Relaxed point defects in BiGe4Te5 (Immm)

Each is one defect in a periodic cell, named by the atoms that it adds and removes. Nearby atoms may have rearranged, and its site needn't be the most stable one. Unless it was free, the lattice is the bulk crystal's, which may come from another functional.

One interstitial H atom (Bi2Ge8HTe10), relaxed in r2SCAN+rVV10 with the lattice free:
21
Lattice="4.1463 6.1537 0.0297 -6.225 -3.1131 -11.4664 -16.5957 -0.0719 -22.9063" pbc="T T T"
Te -18.65 -0.395 -29.921
Ge -16.554 0.029 -27.453
Te -14.516 -0.07 -25.473
Ge -14.52 3.249 -25.242
Te -12.508 3.283 -23.245
Bi -12.26 0.234 -22.619
Te -14.518 -0.453 -20.479
Ge -10.388 2.895 -20.4
Te -8.318 2.706 -18.504
Ge -12.456 -0.07 -18.097
Te -10.358 -0.212 -16.218
Ge -6.271 3.131 -16.006
Te -4.164 2.966 -14.22
Ge -8.292 0.271 -13.686
Te -6.165 0.242 -11.819
H -4.151 3.953 -11.503
Bi -2.252 3.336 -11.105
Ge -4.131 -0.207 -8.907
Te -4.154 2.587 -8.825
Ge -2.046 3.028 -6.693
Te -0.012 2.906 -4.684

One Te vacancy (Bi5Ge20Te24), relaxed in r2SCAN+rVV10:
49
Lattice="8.3101 -6.0241 0 -2.0775 3.012 -11.004 8.3101 12.0481 -22.0081" pbc="T T T"
Te 12.474 8.916 -30.558
Ge 8.302 12.177 -30.51
Te 6.215 11.973 -28.619
Ge 10.445 9.14 -28.291
Te 8.299 8.983 -26.385
Te 12.495 8.998 -26.42
Ge 12.534 6.214 -26.288
Ge 8.404 12.217 -26.248
Te 14.55 6.033 -24.363
Te 10.411 6.006 -24.312
Ge 6.236 9.191 -24.076
Ge 10.495 9.196 -24.142
Te 8.311 8.998 -22.136
Te 4.152 9.117 -22.09
Bi 8.346 5.887 -21.824
Bi 12.526 6.295 -21.816
Te 6.258 5.889 -19.592
Te 10.405 5.9 -19.605
Ge 6.259 9.061 -19.556
Ge 10.401 3.076 -19.526
Te 8.348 2.949 -17.577
Te 12.456 2.919 -17.64
Ge 4.07 6.117 -17.462
Ge 8.296 6.129 -17.293
Te 2.115 5.968 -15.385
Te 6.205 5.975 -15.415
Ge 6.156 3.188 -15.232
Ge 10.391 3.183 -15.246
Te 4.135 3.017 -13.302
Te 8.301 2.986 -13.326
Ge 8.367 0.132 -13.007
Ge 4.147 0.188 -13.028
Ge 4.146 6.155 -12.996
Te 10.387 -0.177 -11.087
Te 6.243 0.011 -11.092
Te 2.094 0.229 -11.102
Bi 6.379 -3.022 -10.664
Bi 6.184 3.101 -10.705
Bi 0.359 2.954 -8.743
Te 4.08 2.895 -8.619
Ge 8.345 -0.041 -8.491
Ge 4.193 0.116 -8.512
Ge 6.604 -2.932 -6.671
Te 2.08 -0.094 -6.613
Te 6.27 -0.098 -6.618
Ge 2.115 3.159 -6.21
Te 8.326 -3.053 -4.418
Ge 4.176 0.128 -4.239
Te 2.101 -0.003 -2.324

One Ge vacancy (Bi5Ge19Te25), relaxed in r2SCAN+rVV10:
49
Lattice="8.3101 -6.0241 0 -2.0775 3.012 -11.004 8.3101 12.0481 -22.0081" pbc="T T T"
Ge 8.335 12.004 -30.696
Te 12.46 9.189 -30.422
Te 6.209 12.224 -28.447
Ge 10.51 9.007 -28.316
Ge 12.465 5.967 -26.426
Ge 8.287 12.013 -26.437
Te 8.295 9.237 -26.184
Te 12.453 9.226 -26.194
Te 14.548 6.244 -24.302
Te 10.402 6.284 -24.256
Ge 10.408 9.1 -24.266
Ge 6.228 9.262 -24.204
Bi 12.514 6.061 -22.021
Bi 16.566 6.055 -22.016
Bi 8.306 6.048 -21.948
Te 4.163 9.121 -21.743
Te 8.303 9.133 -21.723
Ge 10.395 2.973 -19.676
Ge 6.236 8.993 -19.674
Te 6.228 6.172 -19.453
Te 10.389 6.181 -19.467
Ge 4.134 5.978 -17.471
Ge 8.339 5.98 -17.492
Te 8.339 3.189 -17.437
Te 12.475 3.196 -17.429
Ge 6.254 2.94 -15.434
Ge 10.374 2.988 -15.436
Te 2.086 6.222 -15.201
Te 6.236 6.209 -15.176
Ge 8.296 0.107 -13.268
Te 4.126 3.211 -13.298
Te 8.303 3.241 -13.231
Ge 4.157 5.995 -13.223
Bi 2.045 3.025 -10.979
Bi 6.182 3.033 -10.967
Te 2.078 0.078 -10.688
Te 6.236 0.072 -10.684
Te 10.382 0.07 -10.725
Ge 8.258 -0.037 -8.698
Ge 4.139 -0.025 -8.639
Te 8.29 -2.862 -8.447
Te 4.166 3.169 -8.444
Ge 6.228 -3.072 -6.459
Te 2.051 0.186 -6.45
Te 6.233 0.18 -6.428
Ge 1.942 2.99 -6.329
Ge 4.11 -0.063 -4.434
Te 8.318 -2.833 -4.198
Te 2.063 0.254 -2.292
